Relaxed structures from a DFT study of the aqueous cleavage of the B-O bond of [B(OH)2F-OSiH3]⁻ (a cluster model of borosilicate glass) by H3PO4; 3 further explicit waters

They can include metastable forms and fragments. Learned potentials proposed many of the starting structures.

The reactants' complex (1 B, 1 F, 14 H, 10 O, 1 P and 1 Si atoms, charge -1, singlet), relaxed in B3LYP-D4 in a continuum of water:
28
pbc="F F F"
O 1.024 2.326 -0.55
B 0.183 1.699 0.429
O 1.023 0.788 1.313
F -0.411 2.637 1.324
O -0.847 0.912 -0.236
Si -2.484 1.112 -0.137
O 2.227 -0.958 -0.019
P 1.492 -1.861 -0.993
O 1.841 -1.417 -2.485
O -0.089 -1.58 -0.833
O 1.702 -3.332 -0.885
O 1.581 1.16 -2.919
O -0.439 -0.498 3.023
O -1.34 -2.532 1.472
H 1.777 2.79 -0.156
H 0.457 0.3 2.005
H -3.079 0.069 -1.004
H -2.972 0.93 1.252
H -2.889 2.454 -0.621
H 1.538 0.061 0.763
H 1.745 -0.427 -2.655
H -0.332 -0.624 -0.673
H 1.362 1.594 -2.052
H 0.818 1.335 -3.49
H -0.805 -1.264 2.507
H -1.211 0.033 3.273
H -0.981 -3.397 1.724
H -0.893 -2.308 0.625

The products' complex (1 B, 1 F, 14 H, 10 O, 1 P and 1 Si atoms, charge -1, singlet), relaxed in B3LYP-D4 in a continuum of water:
28
pbc="F F F"
O 1.877 -0.468 -2.358
B 0.76 -0.817 -1.539
O -0.38 0.057 -1.812
F 0.301 -2.158 -1.744
O -2.213 0.05 -0.003
Si -3.784 -0.248 -0.448
O 3.342 0.151 0.775
P 1.856 0.24 0.82
O 1.333 -0.012 2.284
O 1.416 1.692 0.386
O 1.103 -0.795 -0.053
O 4.275 -1.469 -1.204
O -1.149 -0.764 2.403
O -1.045 2.395 0.879
H 5.066 -1.069 -1.597
H -1.492 0.018 -0.724
H -4.256 0.766 -1.423
H -3.91 -1.596 -1.057
H -4.594 -0.174 0.789
H 0.354 -0.284 2.355
H 2.71 -0.883 -2.053
H 0.452 1.948 0.576
H -1.652 -0.284 3.079
H 4.038 -0.88 -0.445
H -0.1 0.979 -1.904
H -1.558 -0.503 1.543
H -1.162 2.498 1.836
H -1.587 1.61 0.637

An intermediate (1 B, 1 F, 14 H, 10 O, 1 P and 1 Si atoms, charge -1, singlet), relaxed in B3LYP-D4 in a continuum of water:
28
pbc="F F F"
O 1.471 4.094 -1.761
B 2.083 4.036 -0.558
O 2.034 3.048 0.363
F 2.851 5.117 -0.228
O 0.372 -1.012 1.43
Si 1.228 -1.112 2.844
O -0.022 2.044 -2.474
P -0.195 0.877 -1.549
O 0.585 0.935 -0.245
O -1.752 0.751 -1.22
O 0.199 -0.44 -2.346
O 0.275 -2.613 -0.882
O -2.288 -0.936 0.79
O -2.425 -3.242 -0.724
H 0.909 3.301 -2.004
H 1.475 2.257 0.113
H 0.802 -2.363 3.51
H 2.688 -1.155 2.575
H 0.938 0.05 3.722
H 0.232 -1.289 -1.791
H 0.506 -0.22 0.809
H -1.978 0.139 -0.461
H -0.657 -2.937 -0.887
H 0.381 -2.209 0.007
H -2.887 -0.629 1.488
H -1.395 -1.014 1.204
H -2.542 -2.435 -0.171
H -2.886 -3.044 -1.554

A reactant or product on its own (1 B, 1 F, 4 H, 6 O and 1 P atoms, charge -1, singlet), relaxed in B3LYP-D4 in a continuum of water:
13
pbc="F F F"
O 1.2 -1.092 1.163
P -0.393 -1.09 1.133
O -0.826 -1.954 -0.132
O -0.953 -1.65 2.376
O -0.794 0.376 0.792
B -0.226 1.075 -0.445
O -0.648 0.285 -1.588
O 1.227 1.13 -0.374
F -0.795 2.374 -0.427
H -0.797 -1.37 -0.939
H 1.541 -0.349 0.594
H -0.064 0.412 -2.349
H 1.527 1.853 0.196
